Relaxed structures from a DFT study of Ni on Al's site in Al (Fm-3m)

They can include metastable forms and reference structures, such as a clean host or a free molecule. Learned potentials proposed many of the starting structures, and made any amorphous part.

A periodic cell (Al215Ni), relaxed in r2SCAN:
216
Lattice="0 11.9864 11.9864 11.9864 0 11.9864 11.9864 11.9864 0" pbc="T T T"
Ni 0 0 0
Al 1.947 1.947 0
Al 3.987 3.987 0
Al 5.993 5.993 0
Al 7.999 7.999 0
Al 10.04 10.04 0
Al 1.947 0 1.947
Al 0 1.947 1.947
Al 11.986 10.04 1.947
Al 10.04 11.986 1.947
Al 5.99 3.995 1.999
Al 3.995 5.99 1.999
Al 7.992 5.996 1.999
Al 5.996 7.992 1.999
Al 3.987 0 3.987
Al 5.99 1.999 3.995
Al 0 3.987 3.987
Al 3.991 3.991 3.991
Al 7.99 3.996 3.996
Al 1.999 5.99 3.995
Al 5.993 5.993 3.998
Al 9.988 5.996 3.995
Al 3.996 7.99 3.996
Al 7.995 7.995 3.991
Al 11.986 7.999 3.987
Al 5.996 9.988 3.995
Al 10 10 3.978
Al 13.973 10 3.978
Al 7.999 11.986 3.987
Al 11.986 11.986 4.007
Al 10 13.973 3.978
Al 13.973 13.973 3.978
Al 5.993 0 5.993
Al 3.995 1.999 5.99
Al 7.992 1.999 5.996
Al 1.999 3.995 5.99
Al 5.993 3.998 5.993
Al 9.988 3.995 5.996
Al 0 5.993 5.993
Al 3.998 5.993 5.993
Al 7.988 5.993 5.993
Al 11.986 5.993 5.993
Al 1.999 7.992 5.996
Al 5.993 7.988 5.993
Al 9.988 7.992 5.99
Al 3.995 9.988 5.996
Al 7.992 9.988 5.99
Al 11.986 9.988 5.992
Al 5.993 11.986 5.993
Al 9.988 11.986 5.992
Al 13.985 11.986 5.992
Al 11.986 13.985 5.992
Al 7.999 0 7.999
Al 5.996 1.999 7.992
Al 3.996 3.996 7.99
Al 7.995 3.991 7.995
Al 11.986 3.987 7.999
Al 1.999 5.996 7.992
Al 5.993 5.993 7.988
Al 9.988 5.99 7.992
Al 0 7.999 7.999
Al 3.991 7.995 7.995
Al 7.99 7.99 7.99
Al 11.986 7.989 7.989
Al 15.982 7.99 7.99
Al 5.99 9.988 7.992
Al 9.988 9.988 7.988
Al 13.985 9.988 7.988
Al 3.987 11.986 7.999
Al 7.989 11.986 7.989
Al 11.986 11.986 7.989
Al 15.984 11.986 7.989
Al 9.988 13.985 7.988
Al 13.985 13.985 7.988
Al 7.99 15.982 7.99
Al 11.986 15.984 7.989
Al 10.04 0 10.04
Al 11.986 1.947 10.04
Al 5.996 3.995 9.988
Al 10 3.978 10
Al 13.973 3.978 10
Al 3.995 5.996 9.988
Al 7.992 5.99 9.988
Al 11.986 5.992 9.988
Al 5.99 7.992 9.988
Al 9.988 7.988 9.988
Al 13.985 7.988 9.988
Al 0 10.04 10.04
Al 3.978 10 10
Al 7.988 9.988 9.988
Al 11.986 9.988 9.988
Al 15.985 9.988 9.988
Al 19.995 10 10
Al 1.947 11.986 10.04
Al 5.992 11.986 9.988
Al 9.988 11.986 9.988
Al 13.985 11.986 9.988
Al 17.981 11.986 9.988
Al 3.978 13.973 10
Al 7.988 13.985 9.988
Al 11.986 13.985 9.988
Al 15.985 13.985 9.988
Al 19.995 13.973 10
Al 9.988 15.985 9.988
Al 13.985 15.985 9.988
Al 11.986 17.981 9.988
Al 10 19.995 10
Al 13.973 19.995 10
Al 10.04 1.947 11.986
Al 7.999 3.987 11.986
Al 11.986 4.007 11.986
Al 5.993 5.993 11.986
Al 9.988 5.992 11.986
Al 13.985 5.992 11.986
Al 3.987 7.999 11.986
Al 7.989 7.989 11.986
Al 11.986 7.989 11.986
Al 15.984 7.989 11.986
Al 1.947 10.04 11.986
Al 5.992 9.988 11.986
Al 9.988 9.988 11.986
Al 13.985 9.988 11.986
Al 17.981 9.988 11.986
Al 4.007 11.986 11.986
Al 7.989 11.986 11.986
Al 11.986 11.986 11.986
Al 15.984 11.986 11.986
Al 19.966 11.986 11.986
Al 5.992 13.985 11.986
Al 9.988 13.985 11.986
Al 13.985 13.985 11.986
Al 17.981 13.985 11.986
Al 7.989 15.984 11.986
Al 11.986 15.984 11.986
Al 15.984 15.984 11.986
Al 9.988 17.981 11.986
Al 13.985 17.981 11.986
Al 11.986 19.966 11.986
Al 10 3.978 13.973
Al 13.973 3.978 13.973
Al 11.986 5.992 13.985
Al 9.988 7.988 13.985
Al 13.985 7.988 13.985
Al 3.978 10 13.973
Al 7.988 9.988 13.985
Al 11.986 9.988 13.985
Al 15.985 9.988 13.985
Al 19.995 10 13.973
Al 5.992 11.986 13.985
Al 9.988 11.986 13.985
Al 13.985 11.986 13.985
Al 17.981 11.986 13.985
Al 3.978 13.973 13.973
Al 7.988 13.985 13.985
Al 11.986 13.985 13.985
Al 15.985 13.985 13.985
Al 19.995 13.973 13.973
Al 9.988 15.985 13.985
Al 13.985 15.985 13.985
Al 17.983 15.981 13.985
Al 11.986 17.981 13.985
Al 15.981 17.983 13.985
Al 19.978 17.977 13.985
Al 10 19.995 13.973
Al 13.973 19.995 13.973
Al 17.977 19.978 13.985
Al 7.99 7.99 15.982
Al 11.986 7.989 15.984
Al 9.988 9.988 15.985
Al 13.985 9.988 15.985
Al 7.989 11.986 15.984
Al 11.986 11.986 15.984
Al 15.984 11.986 15.984
Al 9.988 13.985 15.985
Al 13.985 13.985 15.985
Al 17.983 13.985 15.981
Al 11.986 15.984 15.984
Al 15.982 15.982 15.982
Al 19.982 15.978 15.978
Al 13.985 17.983 15.981
Al 17.98 17.98 15.984
Al 21.974 17.977 15.981
Al 15.978 19.982 15.978
Al 17.977 21.974 15.981
Al 11.986 9.988 17.981
Al 9.988 11.986 17.981
Al 13.985 11.986 17.981
Al 11.986 13.985 17.981
Al 15.981 13.985 17.983
Al 19.978 13.985 17.977
Al 13.985 15.981 17.983
Al 17.98 15.984 17.98
Al 21.974 15.981 17.977
Al 15.984 17.98 17.98
Al 19.975 17.98 17.98
Al 13.985 19.978 17.977
Al 17.98 19.975 17.98
Al 21.974 19.978 17.983
Al 15.981 21.974 17.977
Al 19.978 21.974 17.983
Al 10 10 19.995
Al 13.973 10 19.995
Al 11.986 11.986 19.966
Al 10 13.973 19.995
Al 13.973 13.973 19.995
Al 17.977 13.985 19.978
Al 15.978 15.978 19.982
Al 13.985 17.977 19.978
Al 17.98 17.98 19.975
Al 21.974 17.983 19.978
Al 19.982 19.982 19.982
Al 17.983 21.974 19.978
Al 17.977 15.981 21.974
Al 15.981 17.977 21.974
Al 19.978 17.983 21.974
Al 17.983 19.978 21.974
